Relaxed structures from a DFT study of NiCp2 adsorbed on amorphous SiO2 with 4.1 OH per nm²

They can include metastable forms and reference structures, such as a clean host or a free molecule. Learned potentials proposed many of the starting structures, and made any amorphous part.

A slab (C10H22NiO60Si29, net moment 2 μB), relaxed in r2SCAN+rVV10 with the first 34 atoms held:
122
Lattice="12.0481 0 0 -0.1842 12.0409 0 0 0 32" pbc="T T F"
H 6.495 8.504 5
H 1.397 2.37 5.221
H 5.891 4.253 5.189
H 11.44 11.547 5.236
O 0.269 11.591 5.618
O 0.771 2.226 5.933
O 8.161 3.645 6.092
H 10.633 4.226 6.212
Si 6.606 3.958 6.436
Si 6.571 8.685 6.449
Si 0.771 0.764 6.654
O 7.192 10.182 6.744
H 2.94 4.14 6.884
Si 9.444 3.98 7.027
O 5.941 2.668 7.147
O 7.549 7.546 7.092
O 5.076 8.57 7.086
O 2.237 0.405 7.21
O 6.488 5.182 7.481
O 9.145 0.083 7.704
O 11.695 0.874 7.784
O 9.067 5.368 7.81
O 3.884 10.753 7.875
O 9.703 2.679 7.951
Si 7.654 6.183 7.968
Si 7.948 10.878 8
Si 3.326 0.06 8.346
Si 10.2 1.178 8.301
Si 4.285 9.267 8.312
O 8.806 9.659 8.647
O 2.967 8.441 8.835
O 6.863 11.426 9.101
O 5.329 9.28 9.562
O 2.308 11.819 9.685
Si 3.013 4.298 8.328
O 3.013 5.894 8.464
O 4.472 1.163 8.661
Si 5.366 2.516 8.669
O 4.377 3.743 8.989
O 1.794 3.604 9.145
O 7.323 6.422 9.536
Si 2.85 7.023 9.576
O 6.53 2.633 9.807
O 10.36 1.101 9.903
Si 9.201 9.474 10.213
O 1.407 6.789 10.287
O 10.689 10.001 10.478
O 11.73 3.283 10.571
O 4.132 7.033 10.585
Si 1.299 3.318 10.662
O 9.005 7.961 10.716
Si 7.112 11.49 10.706
O 9.047 3.18 10.79
Si 10.456 2.359 10.928
Si 4.963 8.405 10.913
O 7.97 0.864 11.016
Si 7.611 2.434 11.006
Si 7.66 7.083 10.966
Si 2.016 0.29 11.139
O 8.183 10.36 11.101
O 1.96 1.924 11.199
O 0.34 11.796 11.375
O 6.408 7.992 11.494
O 1.71 4.576 11.64
O 5.877 11.328 11.738
Si 1.19 6.123 11.756
O 3.973 9.266 11.85
Si 11.43 10.579 11.792
O 7.948 6.041 12.163
O 0.248 9.318 12.32
O 2.781 11.641 12.261
O 10.733 1.818 12.418
O 11.736 6.128 12.383
O 7.119 2.746 12.517
O 1.973 7.186 12.721
O 10.363 11.21 12.854
Si 3.379 10.294 12.953
Si 1.181 8.482 13.349
H 3.318 2.613 13.396
Si 5.961 11.275 13.391
Si 10.299 0.674 13.482
H 8.03 10.436 13.584
Si 8.264 6.433 13.721
O 8.729 0.902 13.77
O 9.72 7.169 13.75
Si 7.388 1.836 13.866
H 0.812 3.461 13.87
Si 11.222 6.626 13.865
O 2.283 9.525 13.874
O 7.13 10.254 13.879
O 4.578 10.677 13.943
O 6.216 0.729 13.967
H 7.028 8.283 14.164
C 2.787 2.523 14.33
H 3.85 6.246 14.262
O 7.126 7.344 14.382
O 0.153 7.812 14.415
C 1.467 2.988 14.587
O 8.414 5.066 14.599
O 11.109 0.806 14.86
H 11.957 1.266 14.912
O 11.189 5.384 14.921
H 7.627 3.673 15.044
H 9.303 4.939 14.966
O 7.327 2.751 15.172
H -0.028 5.028 15.259
C 3.744 5.931 15.289
C 3.291 1.944 15.523
H 4.275 1.517 15.644
H 5.648 4.838 15.681
Ni 2.87 4.043 15.886
H 1.736 6.737 15.869
C 1.162 2.702 15.956
C 4.698 5.198 16.04
C 2.619 6.174 16.129
C 2.292 2.054 16.525
H 0.24 2.93 16.471
C 4.168 4.985 17.341
C 2.884 5.589 17.398
H 2.378 1.72 17.547
H 4.648 4.435 18.136
H 2.221 5.595 18.25

A slab (C10H22NiO60Si29, net moment 2 μB), relaxed in r2SCAN+rVV10 with the first 34 atoms held:
122
Lattice="12.0481 0 0 -0.1842 12.0409 0 0 0 32" pbc="T T F"
H 6.495 8.504 5
H 1.397 2.37 5.221
H 5.891 4.253 5.189
H 11.44 11.547 5.236
O 0.269 11.591 5.618
O 0.771 2.226 5.933
O 8.161 3.645 6.092
H 10.633 4.226 6.212
Si 6.606 3.958 6.436
Si 6.571 8.685 6.449
Si 0.771 0.764 6.654
O 7.192 10.182 6.744
H 2.94 4.14 6.884
Si 9.444 3.98 7.027
O 5.941 2.668 7.147
O 7.549 7.546 7.092
O 5.076 8.57 7.086
O 2.237 0.405 7.21
O 6.488 5.182 7.481
O 9.145 0.083 7.704
O 11.695 0.874 7.784
O 9.067 5.368 7.81
O 3.884 10.753 7.875
O 9.703 2.679 7.951
Si 7.654 6.183 7.968
Si 7.948 10.878 8
Si 3.326 0.06 8.346
Si 10.2 1.178 8.301
Si 4.285 9.267 8.312
O 8.806 9.659 8.647
O 2.967 8.441 8.835
O 6.863 11.426 9.101
O 5.329 9.28 9.562
O 2.308 11.819 9.685
Si 3.018 4.298 8.327
O 3.03 5.894 8.455
O 4.474 1.162 8.662
Si 5.368 2.514 8.671
O 4.379 3.741 8.991
O 1.797 3.606 9.143
O 7.326 6.417 9.538
Si 2.849 7.019 9.567
O 6.528 2.631 9.815
O 10.358 1.101 9.903
Si 9.196 9.473 10.214
O 1.394 6.775 10.251
O 10.685 10 10.479
O 11.729 3.282 10.564
O 4.122 7.033 10.587
Si 1.297 3.32 10.658
O 9.003 7.96 10.718
Si 7.111 11.492 10.706
O 9.046 3.182 10.789
Si 10.455 2.36 10.927
Si 4.961 8.402 10.913
O 7.971 0.865 11.019
Si 7.611 2.435 11.013
Si 7.66 7.08 10.97
Si 2.009 0.288 11.136
O 8.177 10.358 11.101
O 1.955 1.924 11.199
O 0.333 11.796 11.37
O 6.405 7.987 11.492
O 1.701 4.582 11.633
Si 1.172 6.128 11.726
O 5.875 11.34 11.74
Si 11.421 10.582 11.794
O 3.979 9.27 11.851
O 7.948 6.048 12.176
O 0.231 9.323 12.337
O 2.774 11.637 12.257
O 10.732 1.825 12.419
O 11.723 6.133 12.362
O 7.131 2.748 12.53
O 1.958 7.206 12.669
O 10.355 11.212 12.852
Si 3.378 10.294 12.952
Si 1.179 8.481 13.344
H 3.149 2.09 13.447
Si 5.959 11.287 13.393
Si 10.312 0.675 13.483
H 8.03 10.461 13.604
H 3.608 6.023 13.714
Si 8.267 6.448 13.733
O 8.739 0.892 13.774
H 0.816 3.37 13.836
O 9.731 7.172 13.756
Si 7.407 1.834 13.877
Si 11.229 6.619 13.855
O 2.286 9.518 13.871
O 7.127 10.264 13.88
O 4.572 10.694 13.943
O 6.221 0.739 13.976
H 7.05 8.318 14.159
C 2.645 2.212 14.392
H 5.607 4.415 14.441
O 7.147 7.382 14.39
O 0.179 7.783 14.417
C 1.419 2.904 14.602
O 8.411 5.084 14.616
C 3.825 5.711 14.721
O 11.151 0.788 14.844
H 11.921 1.369 14.921
O 11.199 5.36 14.892
H 9.307 4.946 14.964
H 7.648 3.673 15.073
C 4.9 4.876 15.111
O 7.378 2.74 15.191
H -0.014 5.012 15.226
C 3.113 1.751 15.649
Ni 3.038 3.915 15.653
H 4.032 1.209 15.813
C 3.093 6.062 15.89
H 2.223 6.702 15.934
C 1.138 2.874 16.005
H 0.271 3.286 16.504
C 4.847 4.71 16.521
C 2.188 2.162 16.644
C 3.729 5.443 17.004
H 5.518 4.103 17.108
H 2.269 1.976 17.703
H 3.411 5.511 18.033

A slab (C10H22NiO60Si29, net moment 2 μB), relaxed in r2SCAN+rVV10 with the first 34 atoms held:
122
Lattice="12.0481 0 0 -0.1842 12.0409 0 0 0 32" pbc="T T F"
H 6.495 8.504 5
H 1.397 2.37 5.221
H 5.891 4.253 5.189
H 11.44 11.547 5.236
O 0.269 11.591 5.618
O 0.771 2.226 5.933
O 8.161 3.645 6.092
H 10.633 4.226 6.212
Si 6.606 3.958 6.436
Si 6.571 8.685 6.449
Si 0.771 0.764 6.654
O 7.192 10.182 6.744
H 2.94 4.14 6.884
Si 9.444 3.98 7.027
O 5.941 2.668 7.147
O 7.549 7.546 7.092
O 5.076 8.57 7.086
O 2.237 0.405 7.21
O 6.488 5.182 7.481
O 9.145 0.083 7.704
O 11.695 0.874 7.784
O 9.067 5.368 7.81
O 3.884 10.753 7.875
O 9.703 2.679 7.951
Si 7.654 6.183 7.968
Si 7.948 10.878 8
Si 3.326 0.06 8.346
Si 10.2 1.178 8.301
Si 4.285 9.267 8.312
O 8.806 9.659 8.647
O 2.967 8.441 8.835
O 6.863 11.426 9.101
O 5.329 9.28 9.562
O 2.308 11.819 9.685
Si 3.012 4.295 8.331
O 3.017 5.892 8.46
O 4.473 1.163 8.661
Si 5.365 2.515 8.668
O 4.381 3.744 8.989
O 1.801 3.599 9.155
O 7.319 6.422 9.535
Si 2.854 7.02 9.572
O 6.532 2.627 9.805
O 10.352 1.096 9.903
Si 9.198 9.471 10.213
O 1.413 6.793 10.281
O 10.686 9.992 10.489
O 11.73 3.273 10.562
O 4.137 7.031 10.579
Si 1.299 3.315 10.673
O 8.999 7.959 10.715
Si 7.109 11.491 10.703
O 9.047 3.177 10.791
Si 10.457 2.357 10.925
Si 4.961 8.404 10.912
O 7.966 0.863 11.028
Si 7.609 2.435 11.006
Si 7.654 7.082 10.965
Si 2.01 0.285 11.138
O 8.181 10.362 11.104
O 1.955 1.916 11.204
O 0.333 11.787 11.373
O 6.408 8 11.493
O 1.692 4.579 11.64
Si 1.184 6.126 11.748
O 5.866 11.327 11.726
Si 11.433 10.567 11.8
O 3.97 9.263 11.852
O 7.936 6.044 12.164
O 11.714 6.167 12.333
O 0.246 9.314 12.345
O 2.762 11.63 12.271
O 10.732 1.813 12.415
O 7.115 2.751 12.516
O 1.973 7.176 12.72
O 10.365 11.199 12.87
Si 3.366 10.281 12.958
Si 1.175 8.454 13.364
H 7.994 10.369 13.447
Si 5.95 11.275 13.376
Si 10.295 0.673 13.464
H 3.995 2.729 13.514
Si 8.243 6.445 13.723
O 9.695 7.198 13.741
O 8.734 0.915 13.782
Si 11.19 6.615 13.825
Si 7.385 1.844 13.864
O 2.279 9.505 13.887
O 7.126 10.254 13.855
O 4.568 10.684 13.942
O 6.221 0.727 13.956
H 1.679 1.505 14.149
H 7.002 8.293 14.143
C 3.225 3.121 14.162
O 7.099 7.358 14.377
O 0.141 7.773 14.415
C 2.005 2.476 14.487
O 8.386 5.09 14.614
O 11.217 0.888 14.779
C 3.265 4.366 14.845
H 4.069 5.085 14.806
O 11.108 5.322 14.805
H 11.881 4.734 14.87
H 9.309 4.919 14.879
H 7.596 3.695 15.045
O 7.335 2.757 15.171
C 1.288 3.314 15.387
H 11.128 0.271 15.507
C 2.073 4.489 15.607
H 0.363 3.048 15.878
H 5.122 0.633 16.259
Ni 3.155 2.734 16.3
H 1.826 5.306 16.269
C 4.551 1.227 16.954
H 2.69 0.026 17.231
H 5.856 3.003 17.259
C 3.262 0.911 17.463
C 4.936 2.488 17.485
C 2.849 1.977 18.307
C 3.884 2.952 18.321
H 1.907 2.046 18.831
H 3.865 3.888 18.857

A slab (C10H22NiO60Si29, net moment 2 μB), relaxed in r2SCAN+rVV10 with the first 34 atoms held:
122
Lattice="12.0481 0 0 -0.1842 12.0409 0 0 0 32" pbc="T T F"
H 6.495 8.504 5
H 1.397 2.37 5.221
H 5.891 4.253 5.189
H 11.44 11.547 5.236
O 0.269 11.591 5.618
O 0.771 2.226 5.933
O 8.161 3.645 6.092
H 10.633 4.226 6.212
Si 6.606 3.958 6.436
Si 6.571 8.685 6.449
Si 0.771 0.764 6.654
O 7.192 10.182 6.744
H 2.94 4.14 6.884
Si 9.444 3.98 7.027
O 5.941 2.668 7.147
O 7.549 7.546 7.092
O 5.076 8.57 7.086
O 2.237 0.405 7.21
O 6.488 5.182 7.481
O 9.145 0.083 7.704
O 11.695 0.874 7.784
O 9.067 5.368 7.81
O 3.884 10.753 7.875
O 9.703 2.679 7.951
Si 7.654 6.183 7.968
Si 7.948 10.878 8
Si 3.326 0.06 8.346
Si 10.2 1.178 8.301
Si 4.285 9.267 8.312
O 8.806 9.659 8.647
O 2.967 8.441 8.835
O 6.863 11.426 9.101
O 5.329 9.28 9.562
O 2.308 11.819 9.685
Si 3.01 4.294 8.331
O 3.008 5.89 8.465
O 4.473 1.163 8.662
Si 5.365 2.516 8.668
O 4.38 3.745 8.988
O 1.801 3.591 9.154
O 7.319 6.421 9.535
Si 2.851 7.022 9.576
O 6.533 2.631 9.803
O 10.357 1.097 9.903
Si 9.198 9.471 10.213
O 1.412 6.799 10.289
O 10.689 9.988 10.485
O 11.733 3.274 10.571
O 4.137 7.031 10.579
Si 1.302 3.314 10.675
O 9 7.959 10.714
Si 7.111 11.493 10.704
O 9.05 3.178 10.794
Si 10.459 2.356 10.928
Si 4.962 8.403 10.912
O 7.973 0.865 11.015
Si 7.612 2.435 11.002
Si 7.654 7.082 10.965
Si 2.011 0.285 11.138
O 8.183 10.362 11.104
O 1.959 1.916 11.211
O 0.335 11.786 11.373
O 6.409 8.001 11.492
O 1.703 4.579 11.636
O 5.872 11.339 11.734
Si 1.19 6.124 11.754
O 3.972 9.266 11.85
Si 11.44 10.559 11.794
O 7.936 6.045 12.165
O 11.724 6.157 12.347
O 0.259 9.308 12.334
O 2.765 11.632 12.271
O 10.732 1.804 12.417
O 7.113 2.744 12.511
O 1.981 7.172 12.728
O 10.371 11.184 12.868
Si 3.369 10.283 12.956
Si 1.183 8.453 13.364
Si 5.952 11.284 13.386
Si 10.292 0.657 13.458
H 7.994 10.376 13.459
H 3.878 2.938 13.586
Si 8.249 6.453 13.723
O 9.701 7.203 13.733
O 8.728 0.892 13.761
Si 11.195 6.619 13.835
Si 7.392 1.839 13.858
O 2.283 9.508 13.887
O 7.125 10.258 13.861
O 4.569 10.686 13.942
O 6.218 0.733 13.976
H 1.561 1.644 14.064
H 7.009 8.305 14.143
C 3.108 3.244 14.28
O 7.108 7.369 14.376
O 0.144 7.782 14.417
C 1.888 2.564 14.521
O 8.392 5.1 14.616
O 11.202 0.868 14.782
O 11.104 5.341 14.832
H 9.312 4.938 14.895
H 7.623 3.698 15.034
H 11.884 4.77 14.959
C 3.15 4.392 15.116
O 7.38 2.756 15.162
H 3.957 5.107 15.172
H 11.169 0.202 15.471
C 1.171 3.284 15.519
C 1.957 4.42 15.887
H 0.239 2.967 15.966
H 3.947 11.96 16.114
Ni 3.033 2.585 16.352
H 1.707 5.149 16.643
H 5.816 1.94 16.671
C 3.967 0.697 16.843
C 4.862 1.761 17.139
H 1.936 0.224 17.644
C 2.807 0.862 17.648
C 4.253 2.582 18.127
C 2.983 2.027 18.442
H 4.675 3.481 18.55
H 2.27 2.43 19.146

The free adsorbate (C10H10Ni, net moment 2 μB), relaxed in r2SCAN+rVV10:
21
C10H10Ni
Ni 0.002 -0.001 0.001
C 1.176 1.028 1.503
C 1.813 1.165 0.24
C 0.924 1.857 -0.626
C -0.261 2.147 0.101
C -0.105 1.635 1.417
H 1.588 0.534 2.369
H 2.791 0.793 -0.021
H 1.109 2.102 -1.661
H -1.134 2.651 -0.284
H -0.838 1.682 2.207
C -1.693 -1.343 0.139
C -0.526 -2.024 0.577
C 0.388 -2.073 -0.51
C -0.215 -1.422 -1.62
C -1.501 -0.971 -1.219
H -2.565 -1.128 0.737
H -0.356 -2.418 1.566
H 1.373 -2.512 -0.49
H 0.233 -1.28 -2.591
H -2.201 -0.425 -1.832
